Relaxed structures: amorphous W72Zr28

A learned potential made each cell by melting and quenching, and DFT then relaxed it at 0 K.

A cell of the glass, with its volume free (W72Zr28), relaxed in r2SCAN:
100
Lattice="12.2088 0 0 0 12.2088 0 0 0 12.2088" pbc="T T T"
W 6.806 5.732 0.042
Zr 7.244 10.83 0.026
Zr 5.168 1.138 0.339
W 4.67 4.129 0.437
W 5.882 8.364 0.477
Zr 12.204 1.14 0.683
Zr 1.672 6.216 0.731
W 7.287 3.091 0.97
W 2.664 2.583 1.218
Zr 2.633 9.011 1.307
W 9.963 9.208 1.427
W 2.539 12.025 1.422
W 9.315 4.751 1.502
W 12.155 3.868 1.565
W 4.335 6.338 1.661
W 9.808 2.193 1.915
W 5.013 10.813 1.902
W 0.014 10.903 1.949
W 9.439 11.785 1.864
W 8.004 7.383 2.15
W 11.191 6.46 2.277
W 6.824 0.669 2.552
W 6.593 5.287 2.702
W 7.655 9.934 2.92
W 5.159 3.211 3.001
W 5.085 8.365 3.034
Zr 2.102 4.582 3.325
W 4.121 0.906 3.357
W 0.117 8.778 3.39
W 8.09 3.006 3.619
W 2.358 7.422 3.619
Zr 1.279 1.603 3.687
Zr 2.746 10.503 3.855
W 11.167 3.698 3.994
W 10.773 0.93 4.079
W 9.679 8.012 4.117
W 10.223 10.552 4.052
W 9.108 5.457 4.177
W 4.593 5.783 4.395
W 8.204 0.228 4.674
W 6.863 7.438 4.746
Zr 5.636 10.804 4.725
W 11.963 6.514 4.905
W 0.253 11.364 5.09
W 5.916 1.634 5.253
W 6.778 4.26 5.515
W 3.711 3.453 5.604
W 4.199 8.218 5.584
W 8.265 9.687 5.667
W 9.262 2.584 5.899
W 2.468 6.181 5.938
Zr 2.948 0.464 6.119
W 0.993 4.039 6.091
Zr 1.481 9.143 6.246
W 10.929 8.978 6.325
W 11.887 1.872 6.461
W 10.61 4.697 6.653
Zr 8.719 6.864 6.786
Zr 9.849 11.821 6.948
W 4.223 10.292 7.139
W 6.341 8.657 7.209
W 6.764 11.305 7.212
Zr 5.346 6.003 7.278
W 7.359 1.656 7.426
W 0.308 6.661 7.446
W 0.265 11.887 7.665
W 5.168 3.153 7.767
W 8.028 4.327 8.004
W 2.957 7.892 8.313
Zr 2.131 2.119 8.392
W 8.725 9.478 8.383
Zr 2.753 4.894 8.478
Zr 9.804 1.919 8.87
Zr 11.824 4.084 8.959
Zr 5.004 0.417 9.114
Zr 11.934 9.448 9.076
Zr 2.481 11.05 9.057
Zr 10.367 6.926 9.353
W 7.885 11.869 9.504
Zr 7.296 7.117 9.748
Zr 5.549 9.584 9.743
W 5.885 4.705 9.837
W 0.141 0.946 9.987
W 0.962 6.701 10.042
Zr 7.043 2.429 10.251
W 4.053 2.934 10.435
W 8.902 4.649 10.589
Zr 4.121 6.567 10.726
W 2.48 8.731 10.814
W 9.09 9.099 10.878
Zr 10.427 11.379 11.1
W 2.53 0.928 11.172
Zr 1.345 3.641 11.158
W 10.482 2.852 11.525
W 1.028 10.809 11.625
W 11.402 5.45 11.69
W 3.99 10.783 11.66
W 11.889 8.373 11.977
W 8.598 1.055 12.055
W 9.307 6.937 12.128

A cell of the glass, with its volume free (W72Zr28), relaxed in r2SCAN:
100
Lattice="12.2192 0 0 0 12.2192 0 0 0 12.2192" pbc="T T T"
W 11.396 2.061 0.175
W 5.022 7.836 0.178
W 2.727 9.842 0.159
Zr 3.671 0.26 0.322
W 1.804 4.42 0.299
W 9.321 6.244 0.586
W 5.827 10.34 0.7
Zr 0.443 11.832 0.671
Zr 7.819 8.419 0.935
W 10.341 9.588 0.883
Zr 6.582 0.89 1.193
W 6.561 5.629 1.346
W 9.779 0.262 1.37
W 1.689 2.136 1.568
W 0.677 9.022 1.562
W 4.926 3.302 1.792
Zr 8.449 3.187 1.896
W 3.883 5.876 2.064
W 1.292 6.48 2.213
Zr 11.274 4.541 2.257
W 3.32 8.588 2.402
W 10.915 7.658 2.799
Zr 8.154 10.921 2.838
W 11.73 1.648 2.943
W 3.76 1.433 3.103
W 8.486 6.177 3.087
Zr 5.921 7.967 3.149
Zr 2.176 11.449 3.201
Zr 5.187 11.111 3.267
W 1.712 4.009 3.382
Zr 11.317 10.882 3.558
W 9.45 1.138 3.999
Zr 6.02 4.961 3.978
W 1.266 8.649 4.096
Zr 6.633 1.748 4.285
W 3.202 6.525 4.493
W 8.704 3.985 4.62
W 0.523 6.088 4.726
Zr 8.621 8.762 4.695
Zr 4.109 3.434 5.073
W 10.215 6.2 5.083
W 3.557 9.475 5.124
Zr 1.562 1.669 5.247
Zr 11.431 3.51 5.429
W 11.5 8.428 5.729
W 5.468 7.782 5.788
W 6.003 10.283 5.835
W 7.643 6.433 5.889
W 1.154 10.693 5.925
Zr 4.035 0.209 5.995
W 7.904 12.032 6.023
W 10.003 10.523 6.116
W 1.957 4.566 6.342
Zr 11.229 0.631 6.609
W 8.772 2.245 6.615
W 6.747 4.081 6.679
Zr 1.969 7.685 6.934
W 9.299 4.842 7.246
Zr 4.493 5.68 7.241
Zr 6.159 1.688 7.608
W 11.919 5.497 7.577
W 10.055 7.496 7.671
W 3.324 2.792 7.841
W 3.109 10.522 7.825
W 1.636 0.421 7.969
Zr 8.13 9.401 7.955
W 0.697 2.899 8.108
W 5.067 8.718 8.079
W 6.127 11.3 8.413
W 7.212 6.439 8.51
Zr 11.745 10.122 8.501
W 10.413 3.023 8.726
Zr 8.95 0.234 8.777
W 3.952 0.748 9.297
W 7.935 3.488 9.335
W 5.412 4.105 9.461
Zr 2.351 5.131 9.501
Zr 2.33 8.606 9.647
W 12.103 7.148 9.656
W 11.737 1.025 9.811
W 9.777 5.804 9.764
W 4.682 6.951 9.86
W 1.75 11.412 10.305
W 6.823 8.687 10.389
Zr 4.572 10.416 10.446
W 6.389 0.95 10.475
W 9.521 8.4 10.521
W 12.156 4.259 10.565
W 1.756 1.936 10.787
W 7.171 6.054 11.03
W 10.508 11.357 11.107
W 0.086 9.315 11.236
W 7.835 10.994 11.345
W 8.86 1.528 11.358
W 4.146 2.712 11.426
W 9.743 4.047 11.634
W 6.713 3.4 11.815
W 4.418 5.249 11.821
W 2.246 7.182 12.057
W 11.826 6.596 12.176

A cell of the glass, with its volume free (W72Zr28), relaxed in r2SCAN:
100
Lattice="12.2208 0 0 0 12.2208 0 0 0 12.2208" pbc="T T T"
W 2.366 6.403 0.201
W 2.07 12.046 0.229
W 4.809 5.633 0.382
W 0.767 2.185 0.578
W 8.979 0.659 0.689
W 9.943 5.653 0.682
W 12.114 9.903 0.68
W 5.029 3.164 0.844
W 7.379 9.144 0.751
W 2.343 9.159 0.887
W 7.524 6.487 1.285
Zr 5.001 8.207 1.444
W 9.944 8.304 1.446
Zr 11.515 0.105 1.64
W 4.471 11.212 1.605
W 8.097 3.64 1.68
W 0.262 6.906 1.683
W 3.292 1.504 2.093
Zr 2.349 4.332 2.295
Zr 9.066 10.905 2.399
Zr 6.448 1.118 2.514
Zr 11.315 4.19 2.703
W 2.93 7.123 2.844
W 1.76 11.584 2.769
W 9.489 1.839 3.042
Zr 5.698 5.081 3.01
W 0.599 2.029 3.289
Zr 0.31 9.162 3.441
W 3.443 9.668 3.544
W 10.437 6.958 3.608
W 7.585 7.553 3.62
Zr 6.475 10.27 3.849
W 8.697 4.937 3.963
W 0.868 6.297 4.218
W 4.123 12.15 4.217
W 5.027 7.705 4.497
Zr 4.368 2.779 4.593
W 7.549 2.797 4.826
W 8.697 0.163 4.887
Zr 11.573 11.785 4.906
W 3.47 5.554 4.953
Zr 9.516 9.447 4.955
W 1.748 1.095 5.246
W 1.3 3.784 5.298
Zr 10.685 2.435 5.591
W 11.097 5.389 5.616
W 2.48 8.184 5.574
W 2.028 10.723 5.629
W 6.177 0.478 5.73
W 6.286 5.386 5.731
W 9.099 6.972 6.057
W 11.849 8.235 6.064
W 4.818 10.236 6.213
W 6.768 8.149 6.259
W 1.425 5.956 6.899
Zr 3.637 0.937 7.105
W 8.24 1.354 7.248
W 6.064 2.859 7.155
Zr 8.825 4.403 7.203
Zr 7.824 10.597 7.242
W 3.966 4.415 7.279
W 4.208 7.177 7.286
W 10.414 12.045 7.461
W 0.413 1.395 7.668
W 11.902 4.069 7.787
W 0.685 11.001 7.841
W 1.154 8.334 8.142
W 11.08 6.624 8.19
W 3.294 10.14 8.292
W 6.09 5.526 8.39
W 2.267 3.189 8.662
Zr 8.205 7.297 8.72
W 5.669 8.929 8.651
W 10.276 2.252 8.822
Zr 10.471 9.532 8.933
Zr 5.904 0.066 9.032
W 7.735 2.937 9.333
W 4.92 2.752 9.641
Zr 1.324 5.621 9.7
W 8.821 0.071 9.779
Zr 2.571 0.579 9.832
W 10.432 4.986 10.087
W 4.172 5.165 10.149
W 0.282 2.869 10.24
W 7.608 9.883 10.217
Zr 3.399 7.813 10.289
Zr 11.602 0.079 10.518
Zr 1.393 10.063 10.483
W 6.302 7.56 10.938
Zr 4.521 10.329 11.122
Zr 7.322 4.848 11.192
W 9.034 7.471 11.209
Zr 11.884 7.607 11.198
W 7.065 1.913 11.561
W 2.733 3.335 11.581
Zr 10.025 2.838 11.835
W 9.765 10.281 11.752
W 4.639 0.943 11.873
W 0.155 4.772 12.21
W 6.941 11.556 12.179

A cell of the glass, with its volume free (W72Zr28), relaxed in r2SCAN:
100
Lattice="12.2164 0 0 0 12.2164 0 0 0 12.2164" pbc="T T T"
W 1.428 2.365 0.38
W 11.613 4.451 0.536
W 8.783 3.979 0.611
Zr 2.46 4.945 0.617
W 2.948 12.104 0.623
W 4.334 9.824 0.66
W 8.546 10.566 0.891
Zr 5.814 12.212 1.22
W 10.848 2.013 1.25
Zr 6.105 3.263 1.275
W 8.432 1.077 1.398
W 9.785 6.493 1.597
W 1.084 10.2 1.578
Zr 2.651 7.838 1.715
Zr 6.513 8.219 1.786
W 10.794 11.515 2.024
W 4.926 5.824 2.068
W 11.204 8.769 2.182
W 0.961 0.774 2.525
Zr 3.409 2.448 2.539
W 0.193 6.239 2.531
W 7.65 5.387 2.615
W 0.703 3.495 2.973
W 10.388 4.439 3.048
W 8.779 9.11 3.036
W 3.087 10.753 3.022
W 8.384 2.776 3.387
W 2.758 5.568 3.615
Zr 5.853 10.209 3.781
W 6.375 1.066 3.9
W 10.639 1.22 3.867
W 8.427 11.75 3.891
W 4.207 7.82 4.141
Zr 5.59 3.758 4.196
Zr 1.121 8.408 4.343
W 6.734 7.01 4.494
W 0.91 11.542 4.572
Zr 9.866 6.928 4.838
Zr 10.7 10.07 4.884
Zr 3.513 0.569 4.96
W 0.429 5.464 5.015
W 0.83 2.145 5.167
W 2.897 3.67 5.47
W 8.005 4.685 5.488
Zr 10.611 3.551 5.617
W 7.887 9.243 5.629
W 3.416 9.895 5.561
Zr 8.154 1.64 6.029
W 5.225 5.525 6.122
W 6.205 11.553 6.12
W 11.119 0.409 6.367
Zr 2.782 6.732 6.473
W 5.003 1.997 6.63
W 5.339 8.498 6.585
W 12.139 7.42 6.76
Zr 0.854 10.281 6.905
W 8.991 11.212 7.062
W 7.567 6.834 7.205
W 9.755 8.662 7.471
Zr 1.818 1.482 7.624
Zr 0.921 4.549 7.604
W 11.262 2.472 8.047
W 6.272 3.794 7.992
W 3.674 4.248 8.019
Zr 10.191 5.679 7.99
Zr 3.933 11.358 8.011
W 8.74 3.223 8.152
W 2.616 8.737 8.254
W 6.68 0.672 8.415
Zr 6.904 9.848 8.482
W 5.283 6.667 8.671
W 9.342 0.731 8.954
Zr 11.857 11.445 9.181
W 4.428 1.946 9.264
Zr 11.723 8.065 9.49
W 8.363 7.584 9.641
W 4.616 8.97 9.824
W 7.743 4.994 9.923
Zr 2.54 6.46 9.856
W 9.305 10.114 9.946
W 2.231 3.385 10.119
W 2.292 0.589 10.301
W 0.034 4.813 10.337
W 12.124 1.877 10.42
W 9.939 3.272 10.543
Zr 4.912 4.617 10.744
W 4.926 11.681 10.663
Zr 7.101 2.281 10.782
Zr 2.073 9.831 10.827
W 7.5 11.78 10.967
W 9.984 5.953 11.053
W 6.689 9.277 11.376
W 10.02 0.257 11.495
W 11.267 9.99 11.82
W 4.079 2.114 11.876
W 4.643 7.201 11.892
W 7.21 6.362 12.049
W 9.323 8.292 12.079
W 0.374 12.153 12.128
Zr 0.2 7.271 12.166

A cell of the glass, with its volume free (W72Zr28), relaxed in r2SCAN:
100
Lattice="12.2264 0 0 0 12.2264 0 0 0 12.2264" pbc="T T T"
Zr 5.372 7.471 0.082
Zr 0.797 11.053 0.3
W 8.005 8.598 0.613
W 6.904 3.112 0.777
W 9.852 4.18 0.806
W 3.014 5.842 0.849
Zr 10.618 9.484 0.791
Zr 12.092 2.006 1.012
W 3.641 11.692 1.235
W 8.159 11.248 1.333
Zr 0.383 4.817 1.458
W 5.948 0.674 1.673
Zr 3.647 2.836 1.652
Zr 0.695 7.691 1.697
W 8.833 1.701 1.851
W 5.319 5.368 2.185
W 9.954 6.763 2.238
Zr 3.579 8.373 2.299
W 1.771 0.467 2.54
W 8.109 4.932 2.723
Zr 5.911 10.091 2.685
W 6.971 7.366 2.782
Zr 10.728 11.904 2.847
W 10.582 3.385 3.182
W 8.749 9.404 3.156
W 0.927 10.311 3.201
W 6.636 2.739 3.332
W 2.42 5.828 3.378
Zr 1.354 3.189 3.814
W 11.311 8.698 3.827
W 7.57 12.114 3.941
Zr 4.169 1.153 4.174
W 11.587 5.748 4.211
Zr 3.445 10.564 4.46
Zr 4.388 4.181 4.727
W 0.51 0.527 4.839
W 9.13 7.219 4.774
W 4.706 7.51 4.754
W 9.429 1.355 4.921
W 6.742 5.985 4.989
Zr 1.88 7.856 5.019
W 8.598 3.984 5.064
Zr 6.945 9.487 5.509
Zr 9.958 10.416 5.579
W 11.271 3.14 5.717
W 6.613 2.051 5.792
W 0.723 10.313 5.94
W 11.576 7.627 6.305
W 1.592 2.792 6.48
W 0.748 5.307 6.46
W 5.283 12.011 6.46
W 2.422 0.203 6.658
W 10.05 5.344 6.759
W 8.01 12.167 6.789
W 4.133 2.432 7.069
Zr 3.772 9.748 7.232
Zr 3.784 5.862 7.255
Zr 11.424 0.483 7.353
W 8.929 2.723 7.45
Zr 6.595 4.402 7.418
Zr 6.276 7.635 7.417
W 9.203 7.718 7.482
W 11.453 9.414 8.111
W 8.833 10.139 8.311
W 11.399 3.431 8.356
W 6.344 1.517 8.478
Zr 1.754 7.887 8.513
W 1.62 4.635 8.849
W 1.73 1.946 8.895
W 11.601 6.446 8.942
W 6.246 10.995 8.872
W 1.186 11.417 8.869
W 3.984 0.398 8.959
Zr 9.081 0.678 9.326
W 4.408 3.466 9.44
Zr 9.097 5.286 9.506
W 4.693 8.413 9.619
W 6.03 5.881 9.742
W 7.235 8.254 10.119
W 7.04 3.282 10.248
W 9.798 8.272 10.218
W 11.009 10.872 10.166
W 3.481 6.051 10.287
W 11.975 1.221 10.416
Zr 3.177 10.595 10.446
W 0.206 8.719 10.772
W 11.754 4.077 10.869
W 8.433 10.571 10.947
W 9.541 2.619 11.122
W 1.072 6.258 11.145
W 2.334 0.99 11.432
W 4.87 1.339 11.379
W 2.191 3.616 11.379
W 7.431 0.784 11.569
W 2.711 8.346 11.721
W 4.995 4.413 11.82
W 10.814 6.536 11.923
Zr 5.689 10.548 11.875
W 10.178 0.165 12.157
Zr 7.746 5.837 12.216

A cell of the glass, with its volume free (W72Zr28), relaxed in r2SCAN:
100
Lattice="12.2212 0 0 0 12.2212 0 0 0 12.2212" pbc="T T T"
W 11.844 8.858 0.03
W 7.521 2.972 0.23
W 5.968 5.271 0.254
W 0.469 1.884 0.456
Zr 6.987 10.176 0.473
Zr 0.014 11.438 0.689
Zr 4.719 2.9 0.904
W 11.922 6.325 1.185
W 2.923 0.725 1.27
Zr 8.932 5.398 1.288
W 9.47 8.135 1.324
Zr 2.132 4.293 1.356
W 2.059 7.72 1.553
W 2.409 10.324 1.591
W 9.744 10.689 1.802
W 11.631 3.907 1.977
W 6.837 7.361 2.02
W 10.698 1.154 2.161
Zr 7.392 1.016 2.291
W 5.1 11.662 2.316
W 4.614 9.035 2.49
W 12.006 8.639 2.603
W 6.605 4.093 2.676
Zr 4.327 6.034 2.723
W 1.111 1.587 3.054
W 9.377 3.21 3.12
W 7.271 10.13 3.116
W 10.586 6.08 3.728
Zr 1.285 6.155 3.784
Zr 4.227 2.246 3.887
W 9.578 8.881 3.938
Zr 11.98 11.182 4.065
W 9.085 11.868 4.111
W 2.172 8.827 4.183
Zr 2.892 11.578 4.168
W 7.971 5.505 4.311
W 0.046 3.582 4.442
W 6.485 7.634 4.508
W 6.077 0.086 4.955
W 10.637 1.638 5.049
W 5.108 9.914 4.959
Zr 7.428 2.545 5.178
W 11.817 8.203 5.227
W 5.504 4.932 5.298
W 4.022 7.252 5.41
W 7.685 9.851 5.699
W 1.484 1.298 5.768
W 9.829 4.171 5.821
Zr 2.555 4.303 5.82
W 11.953 5.66 6.25
Zr 9.154 7.1 6.357
W 10.337 10.117 6.382
W 8.565 12.207 6.53
W 0.86 10.245 6.597
W 3.977 0.131 6.68
W 1.788 7.312 6.669
W 4.796 2.719 6.827
W 3.395 9.663 6.851
W 11.51 0.279 7.124
W 0.095 3.016 7.217
Zr 6.046 7.814 7.313
W 9.528 2.234 7.576
Zr 7.296 4.522 7.624
W 6.074 10.914 7.63
W 6.781 1.373 7.901
W 4.262 5.223 7.865
Zr 11.375 7.89 8.222
W 8.455 9.58 8.228
W 1.766 0.277 8.258
W 2.608 2.926 8.496
W 1.429 5.496 8.478
Zr 10.367 4.74 8.66
W 1.635 9.063 8.864
W 9.39 12.093 8.964
W 3.68 7.524 9.147
W 8.392 7.075 9.168
W 4.082 10.203 9.349
Zr 4.487 0.741 9.428
Zr 11.771 10.667 9.553
Zr 11.795 1.547 9.816
W 8.264 2.307 9.905
W 5.483 3.398 9.93
W 5.83 6.189 9.852
W 6.354 8.973 9.972
W 7.047 11.546 10.138
W 8.022 4.852 10.587
W 3.541 4.88 10.683
Zr 0.614 4.184 10.859
Zr 9.292 9.577 10.912
W 2.012 11.982 10.945
W 2.756 2.238 11.026
Zr 10.486 6.637 11.034
Zr 1.54 6.848 11.095
W 2.123 9.483 11.381
W 7.581 7.322 11.731
Zr 10.215 3.303 11.768
Zr 9.307 0.337 11.89
W 6.006 0.9 11.869
W 4.434 11.027 11.865
Zr 4.569 7.893 12.087
